Relaxed structures from a DFT study of CF2 adsorbed on fluorinated α-Al2O3(0001), with 15.3 bridging F per nm²

They can include metastable forms and reference structures, such as a clean host or a free molecule. Learned potentials proposed many of the starting structures, and made any amorphous part.

A slab (Al42CF44O42), relaxed in r2SCAN+rVV10 with the first 28 atoms held:
129
Lattice="12.5758 0 0 -6.2879 10.891 0 0 0 23" pbc="T T F"
F 10.91 0.639 5
F 1.387 1.123 5.001
F 3.873 1.349 5.001
F 6.419 2.195 5.001
F 9.472 2.679 5
F -0.618 2.905 5
F 1.928 3.751 5
F 4.981 4.235 5
F 7.466 4.461 5
F -2.563 5.307 5
F 0.489 5.791 5
F 2.975 6.017 5
F 5.521 6.863 5
F -4.002 7.347 5
F -1.516 7.573 5
F 1.03 8.419 5.001
F 4.082 8.903 5
F 6.568 9.129 5
F -3.462 9.975 5
F -0.409 10.459 5
F 2.077 10.684 5
Al 5.391 1.038 5.824
Al 0.899 2.593 5.824
Al 8.984 4.149 5.824
Al 4.492 5.705 5.824
Al 0.001 7.261 5.824
Al -4.49 8.817 5.824
Al 3.594 10.373 5.824
Al 2.696 0.519 6.153
Al 10.78 2.074 6.152
Al 6.289 3.631 6.153
Al 1.798 5.186 6.152
Al -2.694 6.742 6.152
Al 5.391 8.298 6.152
Al 0.899 9.854 6.153
O 4.28 0.076 7.066
O 6.778 0.556 7.066
O 9.605 0.924 7.066
O -0.212 1.632 7.066
O 2.287 2.112 7.066
O 5.113 2.48 7.066
O 7.873 3.188 7.066
O 10.371 3.668 7.065
O 0.622 4.036 7.065
O 3.382 4.744 7.066
O 5.88 5.224 7.066
O 8.707 5.591 7.066
O -1.11 6.3 7.066
O 1.388 6.779 7.066
O 4.215 7.148 7.065
O 6.975 7.856 7.066
O -3.103 8.335 7.066
O -0.276 8.703 7.066
O 2.483 9.412 7.066
O 4.982 9.891 7.066
O -4.768 10.259 7.066
Al 0.001 0 7.881
Al 8.085 1.556 7.881
Al 3.594 3.112 7.882
Al -0.898 4.668 7.879
Al 7.187 6.224 7.881
Al 2.696 7.78 7.88
Al -1.796 9.336 7.881
Al 5.391 1.038 8.426
Al 0.899 2.593 8.425
Al 8.983 4.149 8.426
Al 4.493 5.705 8.425
Al 0 7.262 8.425
Al -4.491 8.816 8.425
Al 3.594 10.373 8.426
O 8.362 0.113 9.242
O 11.188 0.482 9.242
O 1.112 0.96 9.24
O 3.87 1.669 9.242
O 6.698 2.039 9.242
O 9.198 2.517 9.242
O -0.621 3.224 9.241
O 2.206 3.594 9.241
O 4.705 4.073 9.242
O 7.463 4.78 9.242
O -2.286 5.15 9.241
O 0.214 5.629 9.241
O 2.972 6.337 9.239
O 5.799 6.706 9.241
O 8.299 7.184 9.242
O -1.519 7.892 9.242
O 1.307 8.262 9.242
O 3.807 8.741 9.242
O 6.565 9.447 9.241
O -3.184 9.817 9.241
O -0.684 10.296 9.242
Al 2.695 0.518 10.161
Al 10.78 2.074 10.162
Al 6.289 3.631 10.164
Al 1.799 5.188 10.155
Al -2.694 6.743 10.163
Al 5.39 8.298 10.163
Al 0.899 9.854 10.163
Al 0.001 -0.001 10.476
Al 8.085 1.556 10.477
Al 3.595 3.111 10.48
Al -0.899 4.668 10.473
Al 7.187 6.223 10.476
Al 2.695 7.78 10.476
Al -1.796 9.336 10.477
F 7.057 0.401 11.31
F 9.601 1.243 11.31
F -0.484 1.469 11.31
F 2.557 1.957 11.304
F 5.11 2.797 11.31
F 7.601 3.025 11.31
F -1.923 3.513 11.312
F 0.619 4.352 11.308
F 3.106 4.584 11.307
F 6.158 5.069 11.31
F 8.702 5.91 11.31
F -1.382 6.135 11.31
F 1.666 6.622 11.308
F 4.21 7.465 11.31
F 6.701 7.692 11.31
F -2.824 8.18 11.31
F -0.281 9.022 11.31
F 2.209 9.248 11.311
F 5.259 9.736 11.31
F -4.773 10.577 11.31
F -2.283 10.805 11.309
F 0.819 2.658 13.769
C 1.87 3.414 13.928
F 1.388 4.608 14.138

A slab (Al42CF44O42), relaxed in r2SCAN+rVV10 with the first 28 atoms held:
129
Lattice="12.5758 0 0 -6.2879 10.891 0 0 0 23" pbc="T T F"
F 10.91 0.639 5
F 1.387 1.123 5.001
F 3.873 1.349 5.001
F 6.419 2.195 5.001
F 9.472 2.679 5
F -0.618 2.905 5
F 1.928 3.751 5
F 4.981 4.235 5
F 7.466 4.461 5
F -2.563 5.307 5
F 0.489 5.791 5
F 2.975 6.017 5
F 5.521 6.863 5
F -4.002 7.347 5
F -1.516 7.573 5
F 1.03 8.419 5.001
F 4.082 8.903 5
F 6.568 9.129 5
F -3.462 9.975 5
F -0.409 10.459 5
F 2.077 10.684 5
Al 5.391 1.038 5.824
Al 0.899 2.593 5.824
Al 8.984 4.149 5.824
Al 4.492 5.705 5.824
Al 0.001 7.261 5.824
Al -4.49 8.817 5.824
Al 3.594 10.373 5.824
Al 2.696 0.519 6.153
Al 10.78 2.075 6.153
Al 6.289 3.631 6.153
Al 1.797 5.186 6.152
Al -2.694 6.742 6.152
Al 5.391 8.298 6.152
Al 0.899 9.854 6.153
O 4.28 0.076 7.066
O 6.778 0.556 7.066
O 9.605 0.924 7.066
O -0.212 1.632 7.066
O 2.287 2.112 7.066
O 5.114 2.48 7.066
O 7.873 3.188 7.066
O 10.371 3.668 7.066
O 0.622 4.036 7.066
O 3.382 4.744 7.066
O 5.88 5.224 7.066
O 8.707 5.592 7.066
O -1.11 6.3 7.066
O 1.389 6.78 7.066
O 4.215 7.148 7.066
O 6.975 7.856 7.066
O -3.103 8.336 7.066
O -0.276 8.704 7.066
O 2.483 9.412 7.066
O 4.982 9.891 7.066
O -4.768 10.259 7.066
Al 0.001 0 7.882
Al 8.085 1.556 7.882
Al 3.594 3.112 7.881
Al -0.898 4.668 7.882
Al 7.187 6.224 7.881
Al 2.696 7.78 7.88
Al -1.796 9.335 7.881
Al 5.391 1.038 8.426
Al 0.898 2.593 8.425
Al 8.984 4.149 8.426
Al 4.493 5.705 8.425
Al 0 7.261 8.425
Al -4.491 8.817 8.426
Al 3.594 10.373 8.426
O 8.362 0.112 9.242
O 11.188 0.482 9.242
O 1.113 0.961 9.242
O 3.87 1.669 9.242
O 6.697 2.038 9.242
O 9.197 2.517 9.242
O -0.621 3.225 9.243
O 2.206 3.594 9.24
O 4.706 4.073 9.242
O 7.463 4.78 9.242
O -2.285 5.15 9.242
O 0.214 5.629 9.241
O 2.972 6.336 9.241
O 5.799 6.706 9.242
O 8.299 7.185 9.241
O -1.52 7.893 9.24
O 1.307 8.262 9.242
O 3.807 8.741 9.242
O 6.565 9.448 9.242
O -3.184 9.818 9.242
O -0.684 10.296 9.242
Al 2.695 0.519 10.163
Al 10.78 2.075 10.164
Al 6.289 3.631 10.163
Al 1.798 5.184 10.155
Al -2.694 6.743 10.161
Al 5.391 8.298 10.163
Al 0.899 9.854 10.163
Al 0.001 0 10.477
Al 8.085 1.556 10.477
Al 3.594 3.112 10.477
Al -0.899 4.667 10.48
Al 7.188 6.223 10.477
Al 2.696 7.781 10.474
Al -1.796 9.336 10.476
F 7.056 0.4 11.311
F 9.6 1.241 11.311
F -0.485 1.469 11.311
F 2.565 1.958 11.31
F 5.108 2.799 11.311
F 7.599 3.024 11.311
F -1.928 3.512 11.31
F 0.621 4.355 11.307
F 3.107 4.582 11.309
F 6.159 5.069 11.311
F 8.703 5.91 11.309
F -1.379 6.143 11.304
F 1.664 6.625 11.309
F 4.209 7.465 11.311
F 6.701 7.692 11.311
F -2.825 8.181 11.31
F -0.282 9.021 11.31
F 2.208 9.246 11.312
F 5.26 9.736 11.311
F -4.772 10.578 11.311
F -2.281 10.804 11.311
F 0.124 7.268 13.789
C 0.237 5.977 13.934
F 1.511 5.778 14.131
